Relaxed surfaces of WNa2S4 (Fd-3m)

Miller indices refer to the conventional cell with roughly a = 11.0 Å. A slab's termination, or an adsorbate's site, needn't be the most stable one. Unless it was free, the lattice is the bulk crystal's, which may come from another functional.

A (100) slab (8 Na, 16 S and 4 W atoms), relaxed in r2SCAN with the first 8 atoms held:
28
Lattice="7.8414 0 0 0 7.8414 0 0 0 25.9094" pbc="T T F"
W 1.96 3.921 11.569
S 1.96 2.128 12.836
S 1.96 5.714 12.836
Na 0 0 12.955
Na 3.921 0 12.955
S 5.881 2.128 13.073
S 5.881 5.714 13.073
W 5.881 3.921 14.341
S 2.745 1.69 7.24
S 2.745 6.152 7.24
Na 1.706 3.921 8.161
W 2.439 0 8.56
S 0.427 0 9.513
S 4.043 0 10.129
Na 5.97 1.956 10.092
Na 5.97 5.885 10.092
S 0.124 3.921 10.327
S 3.722 3.921 10.288
S 4.044 3.921 15.582
S 7.643 3.921 15.621
S 0.122 0 15.781
Na 2.049 1.956 15.817
Na 2.049 5.885 15.817
S 4.348 0 16.396
W 6.359 0 17.349
Na 5.627 3.921 17.748
S 6.666 1.69 18.669
S 6.666 6.152 18.669

A (100) slab (8 Na, 16 S and 4 W atoms), relaxed in r2SCAN with the first 8 atoms held:
28
Lattice="7.8414 0 0 0 7.8414 0 0 0 25.7911" pbc="T T F"
W 5.881 0 11.569
S 5.881 1.793 12.836
S 5.881 6.048 12.836
Na 0 3.921 12.955
Na 3.921 3.921 12.955
S 1.96 1.793 13.073
S 1.96 6.048 13.073
W 1.96 0 14.341
S 5.881 2.151 6.939
S 5.881 5.691 6.939
Na 4.355 0 7.673
Na 7.407 0 7.673
W 5.881 3.921 8.285
S 4.072 3.921 9.531
S 7.69 3.921 9.531
S 4.044 0 10.294
S 7.718 0 10.294
Na 1.96 1.909 10.435
Na 1.96 5.932 10.435
S 0.182 0 15.58
S 3.739 0 15.58
S 0.046 3.921 15.732
S 3.875 3.921 15.732
Na 5.881 1.998 16.1
Na 5.881 5.843 16.1
W 1.96 3.921 16.947
S 1.96 2.197 18.217
S 1.96 5.644 18.217

A (111) slab (16 Na, 32 S and 8 W atoms), relaxed in r2SCAN with the first 22 atoms held:
56
Lattice="7.8414 0 0 0 13.5816 0 0 0 27.6249" pbc="T T F"
S 1.96 1.132 12.007
S 5.881 7.923 12.007
S 5.881 0.939 12.144
S 0.167 4.624 12.144
S 3.754 4.624 12.144
S 1.96 7.73 12.144
S 4.088 11.415 12.144
S 7.674 11.415 12.144
Na 0 2.264 13.812
Na 3.921 2.264 13.812
Na 5.881 5.659 13.812
Na 0 9.054 13.812
Na 3.921 9.054 13.812
Na 1.96 12.45 13.812
S 1.96 3.588 15.481
S 0.167 6.694 15.481
S 3.754 6.694 15.481
S 5.881 10.379 15.481
S 4.088 13.485 15.481
S 7.674 13.485 15.481
S 5.881 3.395 15.618
S 1.96 10.186 15.618
Na 7.832 13.196 7.879
Na 1.615 7.871 8.153
S 0.745 2.143 8.632
S 6.376 6.125 8.894
S 4.058 8.863 9.015
S 7.539 9.436 9.119
S 2.342 12.62 9.066
S 4.212 1.958 9.199
Na 4.248 4.621 9.264
S 1.819 5.508 9.258
S 5.765 12.392 9.274
W 2.296 1.093 9.801
W 5.948 8.072 9.794
Na 6.752 2.817 10.423
Na 2.02 10.299 10.608
W 1.952 5.661 11.439
W 5.88 12.439 11.43
W 1.967 5.647 16.18
W 5.863 12.453 16.202
Na 2.333 1.274 17.133
Na 5.23 8.372 17.271
W 6.076 3.486 17.809
W 1.771 10.349 17.829
S 5.55 12.423 18.346
S 2.036 5.451 18.36
S 0.098 2.579 18.504
S 6.05 5.595 18.522
S 7.577 9.883 18.479
S 2.254 12.365 18.555
S 4.428 2.408 18.765
Na 0.406 7.382 18.773
S 3.088 8.938 18.867
Na 7.754 13.501 19.121
Na 3.97 4.791 20.017

A (110) slab (12 Na, 24 S and 6 W atoms), relaxed in r2SCAN with the first 20 atoms held:
42
Lattice="7.8414 0 0 0 11.0894 0 0 0 26.582" pbc="T T F"
S 1.96 0.118 11.164
S 5.881 10.971 11.164
Na 5.881 2.772 11.331
Na 1.96 8.317 11.331
S 1.96 5.426 11.498
S 5.881 5.663 11.498
Na 0 0 13.291
Na 3.921 0 13.291
S 0.167 2.891 13.291
S 3.754 2.891 13.291
W 1.96 4.159 13.291
W 5.881 6.931 13.291
S 4.088 8.199 13.291
S 7.674 8.199 13.291
S 1.96 5.426 15.084
S 5.881 5.663 15.084
Na 5.881 2.772 15.251
Na 1.96 8.317 15.251
S 1.96 0.118 15.419
S 5.881 10.971 15.419
S 5.881 10.358 7.462
S 1.96 0.261 7.681
Na 5.881 1.789 7.962
S 0.143 2.795 9.344
S 3.778 2.795 9.344
W 1.96 1.48 9.417
S 4.078 8.254 9.483
S 7.684 8.254 9.483
W 5.881 9.501 9.457
Na 0.012 5.543 9.628
Na 3.909 5.543 9.628
Na 0.012 5.543 16.954
Na 3.909 5.543 16.954
S 4.078 8.254 17.099
S 7.684 8.254 17.099
W 5.881 9.501 17.125
W 1.96 1.48 17.165
S 0.143 2.795 17.238
S 3.778 2.795 17.238
Na 5.881 1.789 18.62
S 1.96 0.261 18.901
S 5.881 10.358 19.12

A (311) slab (16 Na, 32 S and 8 W atoms), relaxed in r2SCAN with the first 27 atoms held:
56
Lattice="7.8414 0 0 -3.9207 13.0034 0 0 0 29.5096" pbc="T T F"
S 1.96 0.49 12.069
S 5.881 0.389 12.283
S 0.167 7.042 12.354
S 3.754 7.042 12.354
W 1.96 11.23 12.665
Na 0 2.364 13.083
Na 3.921 2.364 13.083
Na -1.96 8.866 13.083
W 1.96 6.502 13.501
S 0.167 10.69 13.812
S 3.754 10.69 13.812
S 1.96 4.339 13.883
S 5.881 4.238 14.097
Na -1.96 12.412 14.755
S 1.96 7.583 15.413
S -1.96 7.482 15.626
S -0.167 1.132 15.698
S 4.088 1.132 15.698
W 5.881 5.32 16.009
Na 1.96 2.955 16.427
Na 0 9.457 16.427
Na 3.921 9.457 16.427
W 5.881 0.591 16.845
S -0.167 4.779 17.156
S 4.088 4.779 17.156
S 1.96 11.432 17.227
S -1.96 11.331 17.441
S 1.96 3.239 7.5
S 1.96 6.431 8.951
S -3.693 12.781 9.02
S -0.228 12.781 9.02
W 1.96 4.246 9.369
Na 5.881 1.561 9.583
Na 0.189 8.44 9.818
Na 3.732 8.44 9.818
W -1.96 12.274 10.194
S 0.101 3.623 10.449
S 3.819 3.623 10.449
S -1.96 10.019 10.508
S 1.96 10.291 10.716
Na 5.881 5.236 11.41
Na 1.96 6.514 17.858
S 5.881 1.688 18.777
S -0.125 7.984 19.139
S 4.046 7.984 19.139
S 1.96 1.562 19.239
W -1.96 12.334 19.403
Na -0.182 3.563 19.566
Na 4.103 3.563 19.566
Na 1.96 9.79 19.829
W -1.96 7.432 20.276
S -0.235 11.634 20.55
S 4.156 11.634 20.55
S 5.881 5.271 20.839
Na 5.881 0.12 20.891
S -1.96 8.547 22.09
